Relaxed structures from a DFT study of interstitial H in amorphous In-Zn oxide (In:Zn = 2:1)

They can include metastable forms and reference structures, such as a clean host or a free molecule. Learned potentials proposed many of the starting structures, and made any amorphous part.

A periodic cell (HIn48O96Zn24, charge +1), relaxed in r2SCAN:
169
Lattice="13.0218 0 0 0 13.0218 0 0 0 13.0218" pbc="T T T"
O 3.716 4.823 0.223
In 0.03 7.664 0.321
O 2.771 1.095 0.356
O 2.19 7.697 0.436
O 10.917 8.105 0.605
O 2.483 10.946 0.632
O 5.261 2.025 0.722
Zn 12.886 4.637 0.739
Zn 10.354 6.208 0.691
Zn 3.277 9.272 0.938
O 0.383 12.868 0.929
In 7.127 2.882 0.959
O 10.958 4.189 1.036
In 5.736 5.946 1.018
Zn 7.213 8.856 0.984
In 3.327 2.983 1.116
O 6.385 12.271 1.084
O 1.071 3.241 1.18
O 5.194 9.42 1.327
O 7.553 7.005 1.435
O 10.231 0.098 1.471
O 11.705 10.442 1.459
In 8.418 11.908 1.482
O 0.379 6.261 1.876
In 2.36 12.6 1.857
O 8.507 9.912 2.201
In 2.382 6.781 2.391
In 12.104 12.203 2.402
O 8.479 2.794 2.544
In 10.572 8.981 2.476
O 6.249 4.384 2.572
O 10.424 6.362 2.684
O 4.453 6.639 2.653
O 2.677 8.884 2.938
O 3.094 3.894 2.974
In 10.351 4.125 3.039
Zn 9.512 1.076 3.081
In 5.765 12.572 3.117
O 3.76 0.048 3.24
In 4.84 8.756 3.317
In 8.398 6.801 3.355
O 1.039 11.675 3.372
O 7.903 12.924 3.357
O 12.346 8.596 3.662
O 1.04 1.415 3.772
In 1.274 3.484 3.817
In 12.513 6.491 3.791
In 4.659 4.832 3.867
O 5.795 10.593 3.911
O 12.367 4.399 4.011
O 6.79 8.002 4.013
O 10.544 2.369 4.143
In 1.097 9.756 4.114
O 11.208 12.883 4.055
In 7.392 3.41 4.242
O 1.664 6.36 4.293
O 9.551 8.527 4.277
In 7.838 9.926 4.323
O 8.792 4.998 4.383
Zn 12.291 1.434 4.477
Zn 2.292 0.042 4.661
O 5.475 3.381 5.282
O 5.772 12.856 5.318
O 4.302 8.74 5.45
O 4.709 6.073 5.538
O 8.964 11.283 5.451
Zn 10.889 11.777 5.597
Zn 7.769 13.001 5.56
O 8.045 2.029 5.679
O 11.518 6.558 5.727
In 11.227 8.664 5.68
O 1.515 4.061 5.824
O 12.304 10.467 5.801
Zn 4.967 1.51 5.921
In 2.759 7.23 5.854
O 1.279 8.71 5.929
In 4.821 10.882 5.872
O 2.71 11.441 5.928
In 6.153 7.716 6.018
O 3.054 1.188 6.112
Zn 9.599 5.903 6.116
In 10.119 2.236 6.241
O 12.333 2.328 6.284
In 12.519 4.492 6.315
O 6.8 9.753 6.441
O 7.888 6.655 6.523
O 10.721 0.234 6.829
Zn 2.135 2.645 6.921
O 10.448 4.3 6.894
In 4.905 4.717 7.095
In 1.062 10.419 7.166
O 9.911 8.945 7.274
Zn 12.614 0.815 7.408
Zn 7.356 2.585 7.537
In 8.498 10.586 7.457
Zn 2.863 12.808 7.463
O 7.938 12.683 7.595
O 5.781 1.505 7.741
O 3.03 6.185 7.691
O 0.909 12.495 7.861
H 0.328 6.298 7.976
O 4.825 11.146 8.018
O 3.703 3.413 8.088
O 6.695 4.406 8.097
O 5.634 7.565 8.107
O 9.168 2.248 8.217
O 0.258 5.358 8.207
In 7.417 6.377 8.543
O 2.416 9.431 8.628
Zn 5.822 9.48 8.587
In 9.753 0.196 8.731
O 1.285 2.486 8.683
In 6.173 12.664 8.766
In 9.704 4.16 8.931
O 12.675 10.289 8.878
O 9.46 6.217 9.063
In 3.625 7.577 9.127
In 10.898 9.18 9.058
O 9.831 11.07 9.11
O 3.59 0.091 9.229
In 2.291 4.592 9.151
O 11.767 0.848 9.259
Zn 4.852 2.198 9.263
O 7.126 10.689 9.303
O 12.259 7.675 9.624
In 12.99 12.223 9.829
In 3.581 11.004 9.942
Zn 2.434 1.447 9.968
In 0.874 8.997 10.101
In 12.735 2.529 10.162
O 4.629 9.081 10.225
O 11.297 4.067 10.267
O 3.958 5.446 10.29
In 12.619 5.783 10.366
O 6.19 0.993 10.463
O 1.913 7.201 10.469
O 8.48 3.617 10.58
O 7.284 6.928 10.582
O 9.021 0.176 10.698
O 1.602 11.064 10.698
O 1.01 4.241 10.77
Zn 9.335 7.127 10.841
Zn 7.878 1.779 10.947
O 9.825 9.002 10.916
In 8.437 10.79 10.868
O 0.927 0.912 11.026
O 3.911 2.445 10.973
Zn 7.62 5.181 11.416
Zn 6.036 8.244 11.365
Zn 4.713 4.125 11.583
O 4.619 11.797 11.635
O 11.892 11.81 11.676
In 3.128 6.457 12.014
In 4.725 0.772 12.132
O 11.655 2.007 12.143
O 13.015 9.299 12.09
In 10.128 3.596 12.165
O 9.416 5.671 12.157
O 7.054 9.694 12.225
In 10.361 0.293 12.352
O 12.38 5.964 12.411
In 10.958 9.949 12.49
O 6.395 4.409 12.64
O 4.978 7.212 12.58
In 0.759 11.225 12.606
O 9.337 11.329 12.669
O 8.686 2.065 12.772
In 0.636 1.648 12.966
Zn 5.59 10.855 12.987

A periodic cell (HIn48O96Zn24, charge +1), relaxed in HSE06:
169
Lattice="13.0218 0 0 0 13.0218 0 0 0 13.0218" pbc="T T T"
O 3.702 4.834 0.224
In 0.049 7.632 0.279
O 2.757 1.1 0.386
O 2.204 7.701 0.438
O 10.953 8.083 0.601
O 2.463 10.953 0.644
O 5.24 2.052 0.674
Zn 10.318 6.211 0.704
Zn 12.872 4.641 0.769
O 0.371 12.851 0.933
In 7.103 2.882 0.952
O 10.938 4.208 1.041
In 5.743 5.946 1.037
Zn 7.195 8.862 1.002
Zn 3.274 9.293 0.967
In 3.3 2.997 1.111
O 1.069 3.237 1.137
O 6.422 12.254 1.114
O 5.192 9.441 1.355
O 10.222 0.09 1.45
O 7.549 7.005 1.461
O 11.649 10.434 1.476
In 8.445 11.884 1.49
O 0.38 6.285 1.875
In 2.348 12.596 1.865
O 8.513 9.901 2.214
In 2.377 6.811 2.392
In 12.096 12.18 2.398
O 8.444 2.797 2.536
In 10.576 8.945 2.474
O 6.228 4.386 2.587
O 10.407 6.366 2.692
O 4.44 6.637 2.659
O 3.086 3.867 2.986
In 10.35 4.132 3.045
O 2.687 8.889 2.953
Zn 9.499 1.085 3.052
In 5.781 12.531 3.124
O 3.775 0.002 3.224
In 4.851 8.753 3.331
In 8.39 6.803 3.369
O 1.025 11.652 3.359
O 7.916 12.901 3.364
O 12.343 8.588 3.669
O 1.047 1.418 3.78
In 12.524 6.494 3.793
In 1.281 3.47 3.855
In 4.64 4.832 3.862
O 5.812 10.575 3.942
O 12.379 4.408 3.993
O 6.793 7.998 4.037
O 11.218 12.875 4.041
O 10.531 2.375 4.122
In 1.087 9.748 4.106
In 7.39 3.413 4.235
O 1.671 6.386 4.289
O 9.55 8.519 4.272
In 7.849 9.917 4.333
O 8.78 4.998 4.37
Zn 12.284 1.424 4.473
Zn 2.334 0.055 4.664
O 5.472 3.373 5.267
O 5.781 12.845 5.31
O 4.319 8.727 5.455
O 8.979 11.257 5.464
Zn 7.781 12.993 5.546
O 4.695 6.042 5.556
Zn 10.913 11.801 5.614
O 8.053 2.042 5.668
O 11.512 6.561 5.713
In 11.201 8.66 5.677
O 1.497 4.084 5.832
In 2.765 7.242 5.843
O 12.286 10.438 5.817
Zn 4.964 1.485 5.912
O 1.318 8.742 5.918
In 4.831 10.883 5.887
O 2.744 11.456 5.934
In 6.151 7.714 6.036
O 3.051 1.219 6.124
Zn 9.585 5.888 6.127
In 10.125 2.228 6.233
O 12.316 2.349 6.249
In 12.499 4.495 6.303
O 7.866 6.638 6.533
O 6.808 9.749 6.465
O 10.748 0.26 6.841
Zn 2.112 2.676 6.946
O 10.439 4.29 6.896
In 4.919 4.641 7.054
In 1.057 10.417 7.162
O 9.92 8.936 7.293
Zn 12.691 0.924 7.492
Zn 7.366 2.569 7.528
In 8.513 10.585 7.46
Zn 2.83 12.823 7.464
O 7.951 12.685 7.589
O 5.768 1.519 7.739
O 3.023 6.278 7.705
H 0.222 6.343 7.941
O 0.892 12.441 7.853
O 4.85 11.181 8.028
O 3.629 3.467 8.116
O 6.676 4.396 8.086
O 5.651 7.598 8.119
O 9.174 2.24 8.212
O 0.226 5.402 8.161
In 7.393 6.355 8.544
O 1.133 2.235 8.575
O 2.422 9.47 8.638
Zn 5.855 9.518 8.585
In 9.766 0.187 8.724
In 6.205 12.678 8.76
In 9.699 4.136 8.936
O 12.686 10.257 8.894
O 9.433 6.18 9.05
In 2.349 4.785 9.146
In 3.647 7.678 9.102
In 10.912 9.176 9.061
O 9.84 11.063 9.102
O 3.568 0.109 9.233
O 11.746 0.802 9.306
Zn 4.809 2.164 9.254
O 7.155 10.72 9.316
O 12.27 7.66 9.648
In 12.99 12.196 9.818
Zn 2.38 1.463 9.943
In 3.588 11.042 9.949
In 0.886 8.989 10.108
In 12.719 2.497 10.158
O 4.655 9.131 10.227
O 11.291 4.034 10.265
O 4.004 5.477 10.324
In 12.588 5.742 10.324
O 6.184 0.985 10.453
O 1.99 7.237 10.46
O 8.481 3.607 10.579
O 1.015 4.21 10.592
O 7.288 6.915 10.572
O 9.04 0.17 10.7
O 1.607 11.067 10.697
Zn 9.33 7.119 10.815
O 9.847 8.997 10.913
In 8.463 10.78 10.869
Zn 7.88 1.761 10.956
O 3.885 2.442 10.958
O 0.91 0.918 11.05
Zn 7.632 5.171 11.427
Zn 6.056 8.248 11.36
Zn 4.695 4.117 11.605
O 4.592 11.821 11.663
O 11.906 11.787 11.68
In 3.189 6.505 12.022
In 4.686 0.791 12.11
O 9.439 5.664 12.143
O 0.011 9.296 12.1
O 11.639 2 12.158
In 10.116 3.58 12.175
O 7.065 9.7 12.231
In 10.381 0.266 12.337
O 12.48 5.925 12.365
In 10.975 9.933 12.498
O 5.019 7.232 12.614
In 0.771 11.228 12.593
O 6.395 4.428 12.658
O 9.355 11.309 12.662
O 8.662 2.089 12.778
In 0.622 1.627 12.981
Zn 5.614 10.877 12.985

A periodic cell (HIn48O96Zn24, charge -1), relaxed in r2SCAN:
169
Lattice="13.0218 0 0 0 13.0218 0 0 0 13.0218" pbc="T T T"
O 3.582 4.851 0.208
O 2.665 1.103 0.316
In 13.015 7.565 0.256
O 2.212 7.743 0.401
O 5.084 2.012 0.605
O 10.917 7.985 0.603
O 2.521 10.99 0.615
Zn 12.828 4.638 0.743
Zn 9.788 6.339 0.909
Zn 3.301 9.315 0.93
O 0.331 12.857 0.907
In 6.935 2.765 1.01
In 5.881 5.939 1.045
Zn 7.311 8.695 0.984
In 3.24 3.002 1.066
O 10.86 4.362 1.097
O 6.468 12.265 1.056
O 0.975 3.206 1.275
O 5.255 9.344 1.274
In 8.475 11.747 1.324
O 10.2 0.047 1.413
O 11.638 10.4 1.443
O 7.789 6.878 1.546
O 0.435 6.242 1.859
In 2.366 12.643 1.858
O 8.621 9.754 2.058
In 2.471 6.782 2.306
In 12.081 12.144 2.387
O 6.218 4.285 2.486
In 10.669 8.855 2.506
O 4.552 6.633 2.626
O 7.397 1.679 2.781
O 10.456 6.497 2.906
O 2.774 8.888 2.899
O 3.126 3.841 2.965
Zn 9.389 0.809 3.147
In 10.505 4.219 3.135
In 5.959 12.756 3.093
O 3.838 0.042 3.212
O 1.013 11.664 3.238
In 4.928 8.812 3.282
O 8.138 12.248 3.406
O 12.548 8.61 3.629
O 1.051 1.344 3.8
In 1.291 3.412 3.776
In 12.676 6.489 3.808
In 4.678 4.814 3.857
In 8.546 6.835 3.901
O 5.815 10.675 3.882
O 10.396 2.305 3.968
O 12.437 4.392 4.029
O 6.921 8.188 4.012
O 11.144 12.82 4.042
O 8.687 4.73 4.052
In 7.302 3.202 4.201
O 1.805 6.333 4.229
In 1.354 9.87 4.156
In 7.989 10.171 4.152
Zn 12.245 1.362 4.425
O 9.742 8.762 4.397
Zn 2.369 0.039 4.66
O 5.459 3.392 5.308
O 5.857 12.939 5.295
O 4.282 8.752 5.373
O 4.84 6.112 5.475
In 11.637 8.706 5.614
O 2.613 11.258 5.613
O 8.074 1.972 5.723
O 8.946 11.217 5.742
Zn 10.861 11.79 5.681
O 1.619 3.99 5.768
O 11.736 6.562 5.768
In 2.788 7.252 5.809
O 12.408 10.629 5.779
In 4.783 10.957 5.769
Zn 7.777 12.991 5.802
O 1.205 8.666 5.922
Zn 5.017 1.55 5.964
In 6.176 7.824 5.959
O 3.142 1.043 6.207
In 10.15 2.276 6.189
O 12.343 2.313 6.16
O 8.166 6.8 6.158
In 12.677 4.5 6.436
O 6.512 9.859 6.622
Zn 9.97 6.169 6.661
O 10.718 0.291 6.837
Zn 2.255 2.61 6.888
O 10.552 4.299 6.881
In 4.982 4.89 7.165
H 10.72 8.651 7.181
In 1.069 10.415 7.174
Zn 12.782 0.932 7.447
Zn 7.37 2.722 7.532
O 3.122 6.21 7.606
In 8.263 10.593 7.635
Zn 2.986 12.774 7.646
O 5.795 1.628 7.805
O 7.851 12.719 7.764
O 4.574 11.375 7.923
O 1.029 12.439 7.88
O 6.88 4.633 7.953
O 5.651 7.51 8.004
O 3.728 3.49 8.055
O 9.175 2.271 8.164
O 0.367 5.179 8.273
In 7.622 6.753 8.406
O 1.218 2.219 8.514
O 8.549 8.729 8.543
Zn 5.753 9.549 8.508
O 2.386 9.417 8.628
In 9.751 0.228 8.74
O 9.63 6.188 8.812
In 9.707 4.113 8.928
O 12.582 10.255 8.853
In 6.054 12.789 8.896
In 10.719 9.104 8.998
In 2.263 4.633 9.068
In 3.594 7.576 9.09
O 9.775 11.088 9.133
O 11.797 0.816 9.226
Zn 4.828 2.325 9.302
O 3.659 0.163 9.472
O 6.822 10.888 9.489
O 12.099 7.673 9.772
In 12.984 12.179 9.806
Zn 2.366 1.53 9.992
In 3.572 10.974 10.005
In 12.715 2.509 10.129
In 0.761 8.958 10.077
O 4.663 9.045 10.149
O 3.935 5.489 10.244
In 12.697 5.722 10.208
O 11.281 4.053 10.29
O 1.893 7.207 10.423
O 7.372 6.879 10.518
O 6.172 1.127 10.562
O 8.484 3.652 10.573
O 9.164 0.478 10.714
O 1.088 4.026 10.708
O 1.585 11.01 10.69
Zn 9.43 7.069 10.773
In 8.365 10.483 10.793
O 0.881 0.875 11.025
O 3.832 2.529 10.959
O 9.864 8.941 10.993
Zn 7.873 1.86 11.076
Zn 6.064 8.137 11.298
Zn 7.574 5.164 11.376
Zn 4.659 4.176 11.609
O 4.622 11.744 11.685
O 11.918 11.772 11.666
In 4.59 0.761 12.032
In 3.117 6.487 11.991
O 9.401 5.707 12.147
O 0.005 9.279 12.128
O 11.63 2.052 12.19
In 10.122 3.668 12.209
O 7.058 9.556 12.24
In 10.442 0.247 12.312
O 12.683 5.843 12.27
O 5.046 7.111 12.547
In 10.961 9.899 12.503
O 9.325 11.308 12.479
O 6.348 4.399 12.622
In 0.771 11.208 12.615
O 8.625 2.277 12.93
In 0.578 1.649 12.962
Zn 5.659 10.827 13.009

A periodic cell (HIn48O96Zn24, charge -1), relaxed in HSE06:
169
Lattice="13.0218 0 0 0 13.0218 0 0 0 13.0218" pbc="T T T"
O 3.536 4.829 0.182
O 2.651 1.103 0.333
In 13.02 7.56 0.256
O 2.21 7.739 0.419
O 5.061 2.034 0.566
O 10.928 7.98 0.607
O 2.504 10.983 0.616
Zn 12.824 4.651 0.76
Zn 9.764 6.344 0.907
Zn 3.299 9.317 0.944
O 0.326 12.839 0.907
In 6.898 2.78 1.013
In 5.881 5.948 1.041
Zn 7.307 8.712 0.985
In 3.214 3.001 1.07
O 10.854 4.365 1.102
O 6.494 12.247 1.072
O 0.964 3.198 1.258
O 5.253 9.354 1.284
In 8.494 11.739 1.324
O 10.2 0.041 1.392
O 7.771 6.884 1.514
O 11.6 10.395 1.46
In 2.371 12.628 1.849
O 0.434 6.267 1.876
O 8.625 9.756 2.063
In 2.466 6.812 2.324
In 12.09 12.124 2.386
O 6.206 4.296 2.473
In 10.672 8.833 2.51
O 4.54 6.626 2.618
O 7.37 1.687 2.773
O 10.436 6.506 2.916
O 2.79 8.899 2.917
O 3.12 3.827 2.973
Zn 9.402 0.816 3.125
In 10.51 4.226 3.136
In 5.976 12.739 3.093
O 3.851 0.017 3.183
O 1.019 11.646 3.229
In 4.949 8.81 3.281
O 8.154 12.252 3.399
O 12.545 8.606 3.648
O 1.056 1.354 3.808
In 1.291 3.409 3.791
In 4.678 4.808 3.846
In 12.694 6.492 3.828
In 8.556 6.828 3.93
O 5.84 10.664 3.891
O 10.394 2.313 3.965
O 12.443 4.402 4.008
O 8.679 4.724 4.018
O 6.936 8.177 4.016
O 11.165 12.818 4.027
In 8.001 10.176 4.143
In 7.306 3.197 4.19
O 1.814 6.359 4.24
In 1.367 9.875 4.163
Zn 12.244 1.369 4.427
O 9.746 8.77 4.392
Zn 2.413 0.059 4.648
O 5.474 3.39 5.278
O 5.86 12.933 5.282
O 4.311 8.748 5.361
O 4.839 6.102 5.466
In 11.602 8.708 5.605
O 2.65 11.285 5.63
O 8.084 1.983 5.715
O 8.939 11.204 5.744
Zn 10.854 11.803 5.677
O 1.59 3.99 5.77
O 11.747 6.569 5.769
In 2.813 7.272 5.803
O 12.385 10.607 5.811
In 4.806 10.952 5.77
Zn 7.774 12.996 5.813
O 1.257 8.7 5.915
Zn 5.027 1.554 5.956
In 6.19 7.824 5.958
O 3.15 1.063 6.205
In 10.15 2.281 6.191
O 12.329 2.316 6.162
O 8.178 6.794 6.154
In 12.676 4.496 6.455
O 6.522 9.852 6.625
Zn 9.991 6.176 6.702
O 10.707 0.3 6.841
Zn 2.252 2.619 6.897
O 10.566 4.296 6.895
In 4.973 4.926 7.173
H 10.729 8.604 7.196
In 1.051 10.405 7.185
Zn 12.773 0.938 7.463
Zn 7.367 2.738 7.519
O 3.132 6.252 7.605
In 8.271 10.584 7.638
Zn 2.978 12.747 7.607
O 5.805 1.618 7.8
O 7.86 12.708 7.769
O 6.858 4.645 7.944
O 4.602 11.372 7.927
O 1.016 12.417 7.879
O 3.718 3.523 8.047
O 5.665 7.505 7.991
O 9.174 2.277 8.158
O 0.379 5.197 8.274
In 7.621 6.755 8.409
O 1.192 2.199 8.505
O 8.576 8.72 8.531
Zn 5.753 9.56 8.504
O 2.37 9.432 8.638
In 9.748 0.229 8.741
O 9.612 6.163 8.812
In 9.715 4.098 8.943
O 12.579 10.245 8.873
In 6.068 12.78 8.89
In 10.727 9.106 9.007
In 2.265 4.658 9.072
In 3.576 7.601 9.099
O 9.773 11.084 9.13
O 11.796 0.801 9.24
Zn 4.81 2.308 9.268
O 3.632 0.147 9.445
O 6.846 10.886 9.49
O 12.103 7.664 9.781
In 12.986 12.172 9.805
Zn 2.346 1.513 9.978
In 3.565 10.988 10.004
In 12.713 2.499 10.138
In 0.753 8.959 10.091
O 4.66 9.058 10.132
O 3.908 5.503 10.248
In 12.689 5.708 10.21
O 11.286 4.041 10.296
O 1.917 7.252 10.447
O 7.37 6.872 10.514
O 6.175 1.1 10.553
O 8.492 3.642 10.572
O 9.19 0.489 10.718
O 1.078 4.021 10.673
O 1.58 11.013 10.692
Zn 9.414 7.069 10.774
In 8.375 10.471 10.793
O 3.832 2.513 10.925
O 0.867 0.882 11.037
O 9.873 8.942 10.997
Zn 7.875 1.848 11.088
Zn 6.053 8.13 11.3
Zn 7.581 5.151 11.382
Zn 4.625 4.17 11.614
O 4.598 11.762 11.69
O 11.926 11.76 11.667
In 4.584 0.775 12.009
In 3.109 6.49 12.004
O 9.412 5.695 12.141
O 0.001 9.281 12.146
O 11.62 2.043 12.203
In 10.109 3.654 12.224
O 7.052 9.558 12.228
In 10.464 0.223 12.3
O 12.74 5.846 12.265
In 10.963 9.89 12.514
O 9.331 11.295 12.475
O 6.325 4.417 12.618
O 5.029 7.11 12.553
In 0.773 11.206 12.606
O 8.585 2.316 12.942
In 0.566 1.634 12.976
Zn 5.67 10.842 13

A periodic cell (HIn48O96Zn24, charge +1), relaxed in r2SCAN:
169
Lattice="13.0218 0 0 0 13.0218 0 0 0 13.0218" pbc="T T T"
O 3.703 4.823 0.218
In 0.011 7.656 0.319
O 2.781 1.089 0.362
O 2.172 7.69 0.423
O 10.9 8.09 0.587
O 2.452 10.901 0.631
O 5.256 2.036 0.75
Zn 12.882 4.646 0.745
Zn 10.247 6.221 0.735
Zn 3.295 9.244 0.916
O 0.387 12.854 0.923
In 7.123 2.898 0.968
O 10.952 4.236 1.046
In 5.737 5.957 1.005
Zn 7.229 8.856 0.983
In 3.302 2.99 1.125
O 6.386 12.28 1.073
O 1.065 3.24 1.162
O 5.207 9.412 1.317
O 7.572 7.001 1.432
O 11.747 10.418 1.433
O 10.236 0.084 1.469
In 8.417 11.919 1.48
In 2.367 12.575 1.836
O 0.356 6.272 1.884
O 8.52 9.92 2.189
In 2.381 6.753 2.376
In 12.107 12.191 2.398
O 8.489 2.808 2.545
In 10.579 8.968 2.47
O 6.261 4.399 2.569
O 4.457 6.643 2.634
O 10.41 6.4 2.705
O 2.686 8.866 2.915
O 3.057 3.954 2.963
Zn 9.523 1.089 3.073
In 10.381 4.143 3.067
In 5.768 12.587 3.112
O 3.757 0.034 3.226
In 4.84 8.756 3.312
O 7.905 12.941 3.346
In 8.388 6.806 3.38
O 1.045 11.676 3.37
O 12.346 8.611 3.664
O 1.057 1.446 3.8
In 12.529 6.504 3.835
In 1.269 3.518 3.885
In 4.662 4.834 3.855
O 5.794 10.603 3.893
O 6.79 8.016 4.007
O 10.558 2.37 4.139
O 12.369 4.428 4.055
In 1.12 9.748 4.082
O 11.23 12.887 4.052
In 7.402 3.419 4.245
O 1.671 6.367 4.29
O 9.543 8.555 4.276
In 7.837 9.949 4.315
O 8.807 5.002 4.395
Zn 12.305 1.442 4.498
Zn 2.298 0.05 4.651
O 5.47 3.379 5.268
O 5.782 12.866 5.313
O 4.303 8.744 5.441
O 8.965 11.314 5.447
O 4.729 6.077 5.516
Zn 7.779 0.012 5.555
Zn 10.897 11.819 5.619
O 8.067 2.052 5.686
In 11.202 8.698 5.672
O 11.52 6.607 5.768
O 12.28 10.479 5.846
Zn 4.973 1.514 5.921
O 1.566 4.101 5.874
In 2.759 7.233 5.855
O 1.287 8.723 5.9
In 4.823 10.888 5.861
O 2.717 11.445 5.921
In 6.153 7.721 6.015
O 3.066 1.178 6.111
Zn 9.617 5.915 6.133
In 10.154 2.281 6.245
O 12.363 2.374 6.289
O 6.795 9.768 6.414
In 12.593 4.563 6.491
O 7.892 6.66 6.515
O 10.744 0.281 6.836
Zn 2.128 2.622 6.92
O 10.472 4.33 6.925
In 4.866 4.716 7.085
In 1.072 10.415 7.142
O 9.876 8.97 7.272
In 8.464 10.619 7.442
Zn 12.681 0.894 7.461
Zn 7.362 2.609 7.537
Zn 2.852 12.809 7.469
O 7.925 12.709 7.597
O 5.78 1.53 7.744
O 3.1 6.183 7.661
O 0.902 12.452 7.865
O 4.826 11.139 8.013
O 3.671 3.401 8.101
O 6.655 4.413 8.095
O 5.649 7.584 8.11
O 9.173 2.275 8.217
O 0.303 5.26 8.345
In 7.412 6.366 8.533
H 12.466 7.18 8.546
O 1.233 2.283 8.627
O 2.425 9.402 8.607
Zn 5.812 9.482 8.596
In 9.747 0.233 8.722
In 6.152 12.683 8.76
O 12.689 10.241 8.912
In 9.738 4.167 8.956
In 10.856 9.282 9.031
In 2.235 4.602 9.079
O 9.453 6.219 9.058
In 3.638 7.543 9.133
O 9.803 11.116 9.103
O 3.605 0.079 9.232
O 11.755 0.816 9.288
Zn 4.854 2.217 9.269
O 7.114 10.699 9.3
O 12.223 7.578 9.406
In 13.009 12.211 9.833
Zn 2.441 1.441 9.986
In 3.599 11.012 9.951
In 0.934 9.011 10.097
In 12.746 2.48 10.167
O 4.607 9.07 10.236
O 11.306 4.024 10.318
O 3.915 5.464 10.274
In 12.756 5.642 10.363
O 6.196 0.991 10.471
O 1.835 7.16 10.458
O 8.483 3.619 10.582
O 7.276 6.922 10.579
O 9.018 0.177 10.705
O 1.62 11.035 10.711
O 1.11 4.054 10.812
Zn 9.322 7.12 10.829
O 9.858 8.99 10.878
In 8.42 10.828 10.864
O 0.94 0.851 11.041
Zn 7.879 1.785 10.956
O 3.924 2.432 10.979
Zn 7.615 5.172 11.412
Zn 6.032 8.239 11.366
Zn 4.681 4.132 11.573
O 4.621 11.799 11.653
O 11.887 11.78 11.668
In 3.098 6.445 12.009
O 12.974 9.246 12.015
In 4.743 0.777 12.153
O 11.659 1.986 12.17
In 10.136 3.593 12.183
O 9.412 5.675 12.157
O 7.065 9.687 12.214
In 10.372 0.285 12.347
O 12.464 5.957 12.351
In 10.939 9.938 12.485
O 6.377 4.415 12.631
O 4.951 7.215 12.57
In 0.73 11.188 12.612
O 9.334 11.321 12.665
O 8.682 2.076 12.782
In 0.65 1.641 12.96
Zn 5.6 10.849 12.989
